Relaxed surfaces of Sr4Ga8Ge15 (R3)

Miller indices refer to the conventional cell with roughly a = 15.1 Å, c = 18.5 Å. A slab's termination, or an adsorbate's site, needn't be the most stable one. Unless it was free, the lattice is the bulk crystal's, which may come from another functional.

A (2-1-13) slab (48 Ga, 90 Ge and 24 Sr atoms), relaxed in r2SCAN+rVV10 with the first 66 atoms held:
162
Lattice="10.6781 0 0 0.0063 23.8712 0 0 0 29.6886" pbc="T T F"
Ge 2.004 3.926 12.034
Ga 0.04 2.407 12.079
Ge 8.733 3.904 12.067
Sr 5.36 5.517 12.207
Sr 5.338 11.934 12.285
Sr 5.368 18.281 12.436
Ga 1.968 19.974 12.535
Ga 8.697 20.046 12.53
Ge 0.011 21.512 12.476
Sr 2.637 23.713 12.661
Ge 1.227 17.621 12.867
Ge 9.416 17.68 12.865
Ge 3.377 9.326 13.166
Ge 7.255 9.298 13.246
Ga 2.082 11.429 13.443
Ge 5.347 2.366 13.526
Ga 8.647 11.328 13.456
Ge 5.37 21.854 13.549
Sr 10.242 14.429 13.559
Ga 6.659 14.9 13.748
Ge 4.147 14.958 13.733
Ga 2.027 7.385 13.763
Ge 8.696 7.434 13.838
Ga 7.4 3.626 14.147
Ge 3.286 3.617 14.163
Ge 10.669 1.259 14.302
Ge 3.387 20.609 14.438
Ge 7.297 20.597 14.449
Ga 5.402 0.196 14.712
Sr 0.03 4.787 14.715
Ge 0.052 10.749 14.681
Ga 2.657 16.699 14.668
Ge 8.014 16.75 14.706
Ga 10.671 22.683 14.66
Ge 5.282 9.369 14.751
Ge 3.412 12.9 14.912
Ge 0.061 8.278 15.014
Ge 7.336 12.827 14.962
Ge 3.315 5.865 15.23
Ge 7.368 5.886 15.222
Ga 1.929 2.094 15.601
Ge 8.74 2.104 15.582
Ge 4.104 18.514 15.607
Ga 6.605 18.542 15.663
Ga 5.323 11.635 15.834
Ga 5.34 7.153 15.851
Sr 0.411 19.053 15.877
Ge 8.696 21.966 15.968
Ge 2.037 22.062 15.966
Ge 3.399 0.237 16.181
Ge 7.377 0.189 16.193
Ge 1.244 15.796 16.485
Ga 9.42 15.826 16.538
Sr 8.142 9.765 16.681
Ge 2.01 13.476 16.81
Ge 8.739 13.454 16.843
Ga 0.046 11.957 16.855
Sr 5.366 15.067 16.984
Sr 5.344 21.484 17.061
Sr 5.368 3.96 17.212
Ga 1.968 5.653 17.312
Ga 8.697 5.725 17.307
Ge 0.011 7.191 17.253
Sr 2.637 9.392 17.438
Ge 1.227 3.3 17.644
Ge 9.416 3.359 17.642
Ge 0.092 12.433 7.285
Ge 3.771 23.535 7.856
Ga 1.53 10.58 8.034
Ga 9.131 10.846 8.069
Ge 1.254 8.16 8.266
Ge 9.606 8.42 8.328
Sr 2.598 14.129 8.311
Ge 5.301 12.313 8.683
Ge 8.828 21.381 8.719
Ge 5.352 16.686 8.769
Ge 4.217 5.407 8.873
Ge 7.54 23.427 8.853
Ga 2.564 1.444 8.995
Ga 8.778 1.584 9.155
Ga 6.597 5.443 9.211
Ga 2.381 22 9.181
Ge 10.637 15.688 9.261
Sr 10.602 4.657 9.384
Ge 7.207 11.086 9.623
Ge 3.382 11.032 9.679
Ga 7.215 17.905 9.651
Ga 10.608 13.134 9.789
Ge 3.498 17.766 9.768
Ga 2.778 7.104 9.895
Ge 8.14 7.233 9.882
Ga 5.408 14.477 9.937
Ge 5.303 23.63 9.894
Ge 0.332 1.089 10.015
Sr 0.073 19.033 10.03
Ge 7.364 3.3 10.126
Ge 3.461 3.434 10.095
Ge 0.049 22.49 10.151
Ge 7.4 20.215 10.436
Ge 3.311 20.084 10.456
Ge 4.141 8.954 10.837
Ga 6.619 8.979 10.819
Ga 1.782 16.325 10.846
Ge 8.838 16.386 10.773
Ga 5.357 2.044 10.995
Ga 5.313 21.446 11.04
Ge 8.668 12.417 11.174
Ge 1.959 12.479 11.205
Sr 0.259 9.466 11.432
Ge 3.353 14.529 11.443
Ge 7.387 14.529 11.419
Ge 1.274 6.263 11.734
Ga 9.424 6.284 11.792
Sr 8.073 23.558 12.318
Sr 0.068 0.114 17.91
Ge 3.382 18.84 17.966
Ge 7.277 18.83 18.014
Ga 8.646 20.917 18.187
Ga 2.129 20.975 18.218
Ge 5.337 7.538 18.323
Ge 5.346 11.877 18.292
Ge 4.103 0.606 18.512
Ga 6.657 0.588 18.502
Ga 1.933 16.961 18.684
Ge 8.781 17.003 18.695
Ge 3.291 13.242 18.896
Ga 7.45 13.177 18.874
Ge 0.053 10.798 19.092
Ge 7.308 6.276 19.239
Ge 3.359 6.269 19.275
Ge 0.067 20.373 19.342
Sr 10.65 14.401 19.416
Ga 2.587 2.344 19.512
Ga 0.01 8.335 19.548
Ge 5.31 18.816 19.536
Ge 8.09 2.358 19.569
Ga 5.251 9.745 19.571
Ge 7.388 22.426 19.804
Ge 3.279 22.478 19.817
Ga 2.199 11.407 20.123
Ge 7.401 15.404 20.106
Ga 5.21 16.415 20.107
Ge 0.05 17.906 20.098
Ga 6.48 4.124 20.156
Sr 0.292 5 20.258
Ge 8.708 11.553 20.256
Ge 3.043 15.313 20.34
Ga 5.3 21.174 20.288
Ge 7.593 9.477 20.408
Ge 4.1 4.148 20.462
Ge 8.72 7.412 21.001
Ge 2.041 7.608 20.984
Ga 9.423 0.888 21.083
Ge 1.118 1.189 21.128
Sr 8.235 19.552 21.052
Sr 5.358 13.134 21.213
Ge 3.411 9.707 21.29
Ga 0.088 22.13 21.286
Sr 5.337 0.628 21.417
Sr 5.3 7.151 21.581
Ge 8.365 22.768 22.124
Ge 2.292 23.062 22.088

A (21-31) slab (48 Ga, 90 Ge and 24 Sr atoms), relaxed in r2SCAN+rVV10 with the first 65 atoms held:
162
Lattice="10.6781 0 0 0.0189 23.8825 0 0 0 29.5106" pbc="T T F"
Ge 1.231 3.274 11.905
Ga 9.407 3.334 11.913
Ga 2.021 5.6 12.226
Ge 8.689 5.69 12.232
Ge 0.055 7.137 12.262
Sr 5.368 15.856 12.261
Sr 5.344 21.478 12.474
Ge 10.669 11.908 12.676
Sr 5.354 3.235 12.787
Sr 2.631 9.745 12.825
Ga 1.929 13.447 12.787
Ge 8.74 13.439 12.768
Ge 1.227 15.806 13.048
Ge 9.416 15.839 13
Ge 3.399 0.278 13.277
Ge 7.323 0.274 13.366
Ga 2.089 22.102 13.573
Ga 5.334 7.132 13.665
Sr 0.411 19.072 13.709
Ga 8.653 22.053 13.661
Ga 5.402 11.598 13.772
Ge 1.998 2.142 13.956
Ge 8.726 2.155 13.993
Ge 4.104 18.533 13.978
Ga 6.605 18.595 13.989
Ge 3.309 5.863 14.322
Ge 7.362 5.868 14.301
Ge 10.683 8.276 14.475
Ge 3.399 12.798 14.621
Ge 7.377 12.779 14.667
Ga 5.31 0.256 14.843
Ge 5.363 9.339 14.845
Ga 10.665 10.726 14.848
Ge 8.014 16.754 14.848
Sr 0.024 4.804 14.875
Ga 2.657 16.693 14.867
Ge 0.058 22.685 14.859
Ge 3.384 20.619 15.089
Ga 0.033 1.267 15.198
Ge 7.261 20.666 15.159
Ge 3.28 3.659 15.48
Ga 7.394 3.653 15.464
Ga 1.961 7.401 15.74
Ga 8.691 7.44 15.68
Ge 4.147 14.901 15.698
Ga 6.659 14.878 15.753
Sr 10.242 14.444 16.017
Ge 5.289 21.912 16.006
Ge 5.341 2.4 16.099
Ge 2.03 11.398 16.129
Ge 8.69 11.342 16.207
Ge 3.381 9.303 16.374
Ge 7.29 9.305 16.391
Ge 1.244 17.605 16.679
Ga 9.42 17.665 16.687
Sr 8.149 23.694 16.847
Sr 5.362 6.305 17.035
Ga 2.033 19.932 17
Ge 8.702 20.021 17.006
Ge 0.067 21.468 17.036
Sr 5.338 11.927 17.248
Ge 10.663 2.356 17.45
Ge 8.734 3.888 17.542
Sr 2.625 0.193 17.6
Ga 1.923 3.896 17.561
Ge 0.177 21.309 7.671
Ge 3.504 10.048 7.913
Ge 7.136 10.054 7.897
Ge 1.293 1.885 7.991
Sr 5.324 7.33 8
Ga 1.525 23.322 8.175
Sr 5.36 12.872 8.315
Ge 9.184 22.85 8.344
Ge 9.685 1.315 8.536
Sr 2.436 19.121 8.506
Ga 2.324 8.246 9.132
Ge 4.237 4.301 9.165
Ga 8.487 8.445 9.158
Ge 3.008 15.318 9.227
Ga 5.198 16.401 9.17
Ga 5.313 21.144 9.162
Ge 7.345 15.33 9.415
Sr 0.277 4.834 9.455
Ga 6.575 4.347 9.629
Ge 2.228 11.265 9.606
Ge 8.394 11.319 9.583
Ge 10.635 17.744 9.554
Ge 3.299 22.494 9.755
Ga 5.289 9.897 9.899
Ge 7.328 22.372 9.854
Ge 8.085 2.429 10.001
Ga 2.735 2.479 10.022
Ge 5.35 18.812 10.03
Ge 0.075 8.277 10.083
Sr 10.629 14.414 10.059
Ga 10.576 20.214 10.058
Ge 3.41 6.316 10.324
Ge 7.347 6.592 10.39
Ga 10.637 10.731 10.487
Ge 3.243 13.232 10.704
Ga 7.333 13.232 10.768
Ga 8.681 16.952 10.817
Ge 4.146 0.636 10.934
Ga 1.897 16.946 10.929
Ga 6.659 0.597 10.956
Ge 5.295 7.707 11.233
Ge 2.017 20.988 11.303
Ge 5.286 11.921 11.352
Ge 8.618 20.906 11.407
Ge 3.39 18.85 11.603
Ge 7.282 18.816 11.584
Sr 10.513 0.151 11.656
Sr 8.11 9.586 12.791
Sr 4.824 17.645 17.466
Ge 1.206 6.273 17.792
Ge 9.385 6.274 17.799
Ge 3.397 14.596 18.05
Sr 0.245 9.448 18.136
Ge 7.324 14.645 18.127
Ga 2.102 12.506 18.378
Ga 8.606 12.496 18.395
Ga 5.305 21.496 18.423
Ga 5.359 2.071 18.584
Ge 4.094 9.043 18.775
Ga 6.584 9.018 18.787
Ge 2.07 16.514 18.779
Ge 8.732 16.514 18.82
Ge 3.333 20.021 19.091
Ge 7.406 20.225 19.078
Ge 10.608 22.564 19.255
Ge 3.29 3.102 19.456
Ge 7.371 3.194 19.462
Ga 0.085 15.348 19.528
Sr 0.081 19.089 19.474
Ga 0.087 1.124 19.634
Ge 0.025 12.916 19.642
Ga 5.279 14.576 19.633
Ge 7.935 7.118 19.661
Ga 2.658 7.23 19.651
Ge 5.422 23.681 19.713
Ge 7.18 11.116 19.921
Ga 7.056 17.946 19.907
Ge 4.14 5.313 19.964
Ge 3.433 11.121 19.966
Ga 2.128 21.868 20.108
Ga 6.454 5.291 20.329
Ga 8.445 22.09 20.331
Ge 8.485 1.333 20.493
Sr 0.607 4.773 20.473
Ge 3.037 18.002 20.628
Ge 5.245 16.788 20.887
Ge 5.29 12.39 21.034
Ge 3.304 23.707 21.006
Ge 1.964 1.885 21.184
Ga 9.492 8.199 21.172
Sr 7.987 13.976 21.232
Ge 1.172 8.103 21.411
Ga 1.547 10.509 21.49
Ge 9.007 10.561 21.478
Sr 5.283 20.914 21.464
Ge 7.092 23.64 21.715
Ge 10.646 12.305 22.16

A (21-31) slab (48 Ga, 90 Ge and 24 Sr atoms), relaxed in r2SCAN+rVV10 with the first 65 atoms held:
162
Lattice="10.6781 0 0 0.0189 23.8825 0 0 0 29.5106" pbc="T T F"
Ge 1.231 3.274 11.905
Ga 9.407 3.334 11.913
Ga 2.021 5.6 12.226
Ge 8.689 5.69 12.232
Ge 0.055 7.137 12.262
Sr 5.368 15.856 12.261
Sr 5.344 21.478 12.474
Ge 10.669 11.908 12.676
Sr 5.354 3.235 12.787
Sr 2.631 9.745 12.825
Ga 1.929 13.447 12.787
Ge 8.74 13.439 12.768
Ge 1.227 15.806 13.048
Ge 9.416 15.839 13
Ge 3.399 0.278 13.277
Ge 7.323 0.274 13.366
Ga 2.089 22.102 13.573
Ga 5.334 7.132 13.665
Sr 0.411 19.072 13.709
Ga 8.653 22.053 13.661
Ga 5.402 11.598 13.772
Ge 1.998 2.142 13.956
Ge 8.726 2.155 13.993
Ge 4.104 18.533 13.978
Ga 6.605 18.595 13.989
Ge 3.309 5.863 14.322
Ge 7.362 5.868 14.301
Ge 10.683 8.276 14.475
Ge 3.399 12.798 14.621
Ge 7.377 12.779 14.667
Ga 5.31 0.256 14.843
Ge 5.363 9.339 14.845
Ga 10.665 10.726 14.848
Ge 8.014 16.754 14.848
Sr 0.024 4.804 14.875
Ga 2.657 16.693 14.867
Ge 0.058 22.685 14.859
Ge 3.384 20.619 15.089
Ga 0.033 1.267 15.198
Ge 7.261 20.666 15.159
Ge 3.28 3.659 15.48
Ga 7.394 3.653 15.464
Ga 1.961 7.401 15.74
Ga 8.691 7.44 15.68
Ge 4.147 14.901 15.698
Ga 6.659 14.878 15.753
Sr 10.242 14.444 16.017
Ge 5.289 21.912 16.006
Ge 5.341 2.4 16.099
Ge 2.03 11.398 16.129
Ge 8.69 11.342 16.207
Ge 3.381 9.303 16.374
Ge 7.29 9.305 16.391
Ge 1.244 17.605 16.679
Ga 9.42 17.665 16.687
Sr 8.149 23.694 16.847
Sr 5.362 6.305 17.035
Ga 2.033 19.932 17
Ge 8.702 20.021 17.006
Ge 0.067 21.468 17.036
Sr 5.338 11.927 17.248
Ge 10.663 2.356 17.45
Ge 8.734 3.888 17.542
Sr 2.625 0.193 17.6
Ga 1.923 3.896 17.561
Ge 0.196 21.34 7.681
Ge 1.326 1.947 7.879
Ge 3.503 10.04 7.926
Ge 7.132 10.049 7.898
Sr 5.324 7.309 8.004
Ga 1.537 23.376 8.167
Sr 5.363 12.869 8.319
Ge 9.201 22.887 8.357
Ge 9.721 1.329 8.521
Sr 2.429 19.155 8.502
Ga 2.326 8.235 9.138
Ge 4.252 4.28 9.208
Ga 8.482 8.452 9.176
Ge 3.022 15.311 9.248
Ga 5.213 16.392 9.17
Ga 5.318 21.158 9.174
Sr 0.248 4.774 9.421
Ge 7.363 15.319 9.408
Ga 6.597 4.344 9.623
Ge 2.205 11.28 9.577
Ge 8.39 11.318 9.583
Ge 10.642 17.756 9.565
Ge 3.299 22.503 9.761
Ga 5.299 9.892 9.895
Ge 7.337 22.386 9.852
Ge 8.103 2.426 9.993
Ga 2.7 2.456 9.994
Ge 5.351 18.81 10.02
Ga 10.579 20.232 10.049
Ge 0.074 8.275 10.083
Sr 10.627 14.424 10.051
Ge 3.412 6.308 10.33
Ge 7.348 6.595 10.396
Ga 10.632 10.739 10.48
Ge 3.242 13.217 10.709
Ga 7.329 13.229 10.776
Ga 8.684 16.953 10.815
Ge 4.144 0.646 10.935
Ga 1.906 16.945 10.929
Ga 6.659 0.606 10.953
Ge 5.292 7.707 11.233
Ge 2.021 20.99 11.305
Ge 5.285 11.912 11.351
Ge 8.619 20.906 11.404
Sr 10.469 0.134 11.629
Ge 3.395 18.85 11.599
Ge 7.281 18.815 11.579
Sr 8.106 9.56 12.781
Sr 4.822 17.673 17.44
Ge 1.21 6.276 17.798
Ge 9.386 6.281 17.792
Ge 3.392 14.596 18.049
Sr 0.239 9.451 18.134
Ge 7.322 14.642 18.129
Ga 2.099 12.504 18.378
Ga 8.606 12.492 18.398
Ga 5.307 21.502 18.423
Ga 5.355 2.075 18.587
Ge 4.082 9.023 18.779
Ga 6.574 9.016 18.783
Ge 2.073 16.518 18.78
Ge 8.736 16.51 18.817
Ge 3.336 20.026 19.092
Ge 7.411 20.236 19.08
Ge 10.611 22.557 19.261
Ge 3.289 3.117 19.463
Ge 7.379 3.19 19.47
Ga 0.089 15.349 19.528
Sr 0.078 19.093 19.474
Ga 0.089 1.11 19.629
Ge 0.025 12.916 19.643
Ga 5.277 14.576 19.626
Ge 7.938 7.124 19.659
Ga 2.641 7.198 19.675
Ge 5.429 23.684 19.721
Ge 7.181 11.106 19.923
Ga 7.067 17.955 19.894
Ge 4.14 5.31 20.005
Ge 3.43 11.109 19.961
Ga 2.126 21.858 20.122
Sr 0.344 4.629 20.328
Ga 6.465 5.291 20.308
Ga 8.448 22.095 20.345
Ge 8.485 1.314 20.486
Ge 3.043 18.006 20.623
Ge 5.246 16.793 20.845
Ge 5.287 12.385 21.011
Ge 3.293 23.721 20.98
Ge 1.958 1.898 21.19
Ga 9.492 8.199 21.18
Sr 7.989 13.977 21.224
Ge 1.169 8.107 21.413
Ga 1.54 10.513 21.492
Ge 9.01 10.559 21.481
Sr 5.283 20.926 21.465
Ge 7.092 23.643 21.736
Ge 10.644 12.312 22.161

A (3-1-21) slab (48 Ga, 90 Ge and 24 Sr atoms), relaxed in r2SCAN+rVV10 with the first 68 atoms held:
162
Lattice="10.6781 0 0 -0.0189 23.8825 0 0 0 29.6649" pbc="T T F"
Ga 6.586 3.803 11.906
Ge 4.085 3.859 11.878
Ge 7.242 1.444 12.211
Ge 3.365 1.524 12.239
Sr 2.606 21.134 12.304
Ge 5.251 23.821 12.281
Sr 0.392 3.589 12.416
Sr 0.012 9.527 12.474
Sr 10.217 15.46 12.567
Ge 7.351 17.602 12.65
Ge 3.373 17.614 12.697
Ga 5.377 19.083 12.658
Sr 8.111 21.891 12.677
Ga 6.633 15.27 13.039
Ge 4.122 15.285 13.097
Sr 5.341 12.035 13.204
Ga 1.949 6.931 13.339
Ga 8.678 6.935 13.411
Ge 3.297 9.012 13.552
Ge 7.349 9.02 13.572
Ge 0.039 0.009 13.662
Ge 10.644 19.493 13.72
Ge 1.218 12.533 13.934
Ge 3.368 5.028 13.973
Ge 7.278 5.016 13.961
Ga 9.395 12.481 13.964
Ga 8.634 1.233 14.242
Ga 2.07 1.246 14.342
Ga 5.291 22.737 14.547
Ga 1.904 18.194 14.555
Ge 8.715 18.212 14.565
Sr 5.325 2.404 14.847
Ga 5.321 8.391 14.839
Ga 2.632 14.35 14.837
Ge 5.322 20.269 14.827
Ge 10.671 6.989 14.877
Ge 7.989 14.313 14.888
Ga 0.014 21.716 14.869
Ge 8.677 10.404 15.121
Ga 2.008 10.479 15.072
Ge 5.351 5.916 15.219
Ge 8.678 3.497 15.33
Ge 2.018 3.499 15.426
Ge 7.304 23.609 15.739
Ge 1.202 16.151 15.761
Ge 9.391 16.153 15.819
Ge 3.38 23.659 15.813
Ga 10.652 4.805 16.048
Ge 0.042 9.227 15.965
Ge 3.261 19.632 16.078
Ga 7.375 19.647 16.087
Sr 5.343 16.582 16.42
Ge 8.707 21.727 16.366
Ge 1.979 21.76 16.388
Ge 4.079 13.41 16.652
Ga 6.579 13.354 16.68
Ge 7.236 10.995 16.985
Ge 3.358 11.075 17.013
Sr 2.618 6.803 17.078
Ge 5.263 9.49 17.056
Sr 0.385 13.141 17.191
Sr 0.005 19.079 17.248
Sr 10.229 1.129 17.342
Ge 7.364 3.271 17.424
Ga 5.39 4.752 17.432
Ge 3.386 3.283 17.472
Sr 8.123 7.56 17.451
Sr 5.335 21.586 17.979
Ge 7.858 8.166 7.418
Sr 0.036 0.013 8.03
Sr 10.663 6.527 8.159
Ge 3.606 7.703 8.242
Ga 5.663 8.975 8.201
Ge 4.305 5.443 8.357
Ga 6.649 6.213 8.367
Sr 8.149 11.615 8.505
Ge 3.268 23.528 8.492
Ge 7.302 23.505 8.503
Ge 0.057 9.887 8.718
Ge 0.017 14.242 8.724
Ge 7.127 19.129 8.85
Ga 8.258 21.296 9.003
Ga 2.171 21.428 9.011
Ge 1.065 2.997 9.078
Ge 3.382 19.338 9.137
Sr 5.248 1.973 9.361
Ga 9.433 2.993 9.61
Ga 8.964 15.621 9.642
Ge 8.775 8.64 9.746
Ga 1.912 8.654 9.77
Ga 1.676 15.582 9.791
Ga 5.261 22.644 9.91
Ga 2.583 4.702 9.992
Ge 7.886 4.848 10.032
Ga 0.14 12.079 10.043
Ga 5.348 13.099 10.024
Ge 5.36 10.62 10.072
Ge 10.551 21.317 10.083
Sr 5.292 16.881 10.166
Ge 8.591 0.767 10.302
Ga 2.021 0.94 10.251
Ge 5.393 20.191 10.403
Ge 8.586 17.907 10.511
Ge 2.019 17.876 10.635
Ge 7.389 14.106 10.903
Ge 1.23 6.576 11.018
Ge 3.377 14.16 10.988
Ge 9.386 6.573 11.073
Ga 10.605 19.127 11.25
Ge 0.006 23.553 11.2
Ge 3.272 10.076 11.292
Ga 7.418 10.074 11.343
Ge 2.019 12.223 11.612
Ge 8.772 12.18 11.573
Sr 5.226 7.065 11.666
Ge 4.132 0.921 17.844
Ga 6.67 0.916 17.799
Ga 1.951 16.514 18.076
Ga 8.664 16.505 18.19
Ge 3.351 18.611 18.339
Ge 7.402 18.633 18.367
Ge 10.61 5.177 18.524
Ge 0.023 9.558 18.474
Ge 3.442 14.616 18.734
Ge 7.204 14.604 18.74
Ga 9.363 21.994 18.722
Ge 1.231 22.072 18.665
Ga 8.683 10.917 19.007
Ga 2.032 10.889 19.116
Ga 5.304 8.437 19.337
Ge 8.744 3.806 19.406
Ga 1.956 4.013 19.424
Ge 5.194 5.989 19.576
Sr 5.33 11.955 19.577
Ge 10.656 16.731 19.647
Ga 5.437 17.941 19.688
Ga 2.727 23.855 19.675
Ge 7.978 23.855 19.729
Ga 0.007 7.392 19.751
Ga 1.893 19.977 19.88
Ge 8.73 13.143 20.011
Ge 8.823 19.915 19.985
Ge 1.156 1.808 20.133
Sr 5.3 2.734 20.209
Ge 2.062 13.129 20.165
Ge 5.36 15.363 20.198
Ge 7.465 9.215 20.318
Ge 3.296 9.249 20.404
Ga 0.044 14.406 20.406
Ga 7.433 5.596 20.498
Ge 9.501 1.783 20.611
Ge 2.238 7.191 20.713
Ge 3.421 5.118 21.165
Ge 8.729 7.466 21.227
Sr 2.787 16.852 21.186
Ge 0.041 18.744 21.161
Ga 6.361 22.8 21.261
Ge 3.789 20.612 21.352
Sr 0.237 22.68 21.417
Ge 6.929 20.446 21.457
Ge 3.973 23.007 21.643
Ge 5.274 18.821 22.138

A (3-1-21) slab (48 Ga, 90 Ge and 24 Sr atoms), relaxed in r2SCAN+rVV10 with the first 68 atoms held:
162
Lattice="10.6781 0 0 -0.0189 23.8825 0 0 0 29.6649" pbc="T T F"
Ga 6.586 3.803 11.906
Ge 4.085 3.859 11.878
Ge 7.242 1.444 12.211
Ge 3.365 1.524 12.239
Sr 2.606 21.134 12.304
Ge 5.251 23.821 12.281
Sr 0.392 3.589 12.416
Sr 0.012 9.527 12.474
Sr 10.217 15.46 12.567
Ge 7.351 17.602 12.65
Ge 3.373 17.614 12.697
Ga 5.377 19.083 12.658
Sr 8.111 21.891 12.677
Ga 6.633 15.27 13.039
Ge 4.122 15.285 13.097
Sr 5.341 12.035 13.204
Ga 1.949 6.931 13.339
Ga 8.678 6.935 13.411
Ge 3.297 9.012 13.552
Ge 7.349 9.02 13.572
Ge 0.039 0.009 13.662
Ge 10.644 19.493 13.72
Ge 1.218 12.533 13.934
Ge 3.368 5.028 13.973
Ge 7.278 5.016 13.961
Ga 9.395 12.481 13.964
Ga 8.634 1.233 14.242
Ga 2.07 1.246 14.342
Ga 5.291 22.737 14.547
Ga 1.904 18.194 14.555
Ge 8.715 18.212 14.565
Sr 5.325 2.404 14.847
Ga 5.321 8.391 14.839
Ga 2.632 14.35 14.837
Ge 5.322 20.269 14.827
Ge 10.671 6.989 14.877
Ge 7.989 14.313 14.888
Ga 0.014 21.716 14.869
Ge 8.677 10.404 15.121
Ga 2.008 10.479 15.072
Ge 5.351 5.916 15.219
Ge 8.678 3.497 15.33
Ge 2.018 3.499 15.426
Ge 7.304 23.609 15.739
Ge 1.202 16.151 15.761
Ge 9.391 16.153 15.819
Ge 3.38 23.659 15.813
Ga 10.652 4.805 16.048
Ge 0.042 9.227 15.965
Ge 3.261 19.632 16.078
Ga 7.375 19.647 16.087
Sr 5.343 16.582 16.42
Ge 8.707 21.727 16.366
Ge 1.979 21.76 16.388
Ge 4.079 13.41 16.652
Ga 6.579 13.354 16.68
Ge 7.236 10.995 16.985
Ge 3.358 11.075 17.013
Sr 2.618 6.803 17.078
Ge 5.263 9.49 17.056
Sr 0.385 13.141 17.191
Sr 0.005 19.079 17.248
Sr 10.229 1.129 17.342
Ge 7.364 3.271 17.424
Ga 5.39 4.752 17.432
Ge 3.386 3.283 17.472
Sr 8.123 7.56 17.451
Sr 5.335 21.586 17.979
Ge 7.862 8.15 7.418
Sr 0.035 0.023 8.027
Sr 10.66 6.498 8.164
Ga 5.677 8.974 8.212
Ge 4.301 5.406 8.331
Ge 3.628 7.678 8.269
Ga 6.635 6.204 8.366
Sr 8.15 11.61 8.504
Ge 3.274 23.54 8.488
Ge 7.3 23.51 8.499
Ge 0.061 9.886 8.717
Ge 0.015 14.243 8.729
Ge 7.134 19.14 8.856
Ga 8.265 21.307 9.002
Ga 2.176 21.442 9.002
Ge 1.056 2.998 9.07
Ge 3.383 19.348 9.149
Sr 5.251 1.989 9.36
Ga 9.425 2.995 9.612
Ga 8.959 15.619 9.643
Ge 8.779 8.635 9.742
Ga 1.913 8.644 9.766
Ga 1.683 15.576 9.788
Ga 5.261 22.649 9.912
Ga 2.578 4.697 9.99
Ge 7.883 4.85 10.036
Ga 0.14 12.081 10.045
Ga 5.353 13.105 10.016
Ge 5.358 10.629 10.066
Ge 10.561 21.318 10.078
Ga 2.02 0.943 10.248
Sr 5.3 16.874 10.173
Ge 8.588 0.765 10.303
Ge 5.395 20.195 10.407
Ge 8.587 17.905 10.509
Ge 2.023 17.869 10.631
Ge 7.391 14.104 10.908
Ge 1.228 6.573 11.02
Ge 3.38 14.158 10.988
Ge 9.387 6.572 11.076
Ga 10.609 19.127 11.246
Ge 0.006 23.552 11.199
Ge 3.272 10.073 11.288
Ga 7.417 10.07 11.339
Ge 2.022 12.221 11.613
Ge 8.772 12.176 11.573
Sr 5.222 7.065 11.672
Ge 4.14 0.925 17.845
Ga 6.675 0.919 17.804
Ga 1.946 16.507 18.083
Ga 8.665 16.505 18.193
Ge 3.348 18.604 18.336
Ge 0.055 9.612 18.444
Ge 7.401 18.629 18.363
Ge 10.602 5.199 18.517
Ge 3.453 14.614 18.746
Ge 7.206 14.604 18.746
Ga 9.366 22.001 18.725
Ge 1.234 22.078 18.666
Ga 8.69 10.911 19.001
Ga 2.129 10.788 19.182
Ge 8.733 3.827 19.408
Ga 1.95 4.052 19.428
Ga 5.175 8.509 19.399
Ge 5.231 6.04 19.543
Sr 5.349 11.939 19.602
Ga 0.162 7.439 19.671
Ge 10.65 16.74 19.657
Ga 5.435 17.938 19.683
Ga 2.732 23.869 19.674
Ge 7.982 23.863 19.736
Ga 1.904 19.985 19.875
Ge 8.766 13.143 19.974
Ge 8.817 19.92 19.98
Ge 1.166 1.836 20.135
Ge 1.978 13.114 20.055
Sr 5.287 2.816 20.198
Ge 5.369 15.362 20.223
Ge 7.458 9.168 20.269
Ga 7.472 5.666 20.482
Ga 0.033 14.437 20.487
Ge 9.505 1.803 20.611
Ge 2.456 7.442 20.646
Ge 3.481 9.589 20.946
Ge 3.412 5.238 21.116
Ge 8.849 7.498 21.157
Sr 2.78 16.862 21.19
Ge 0.038 18.763 21.159
Ge 3.804 20.627 21.346
Ga 6.345 22.809 21.26
Sr 0.256 22.735 21.416
Ge 6.917 20.448 21.45
Ge 3.957 23.025 21.67
Ge 5.268 18.819 22.137
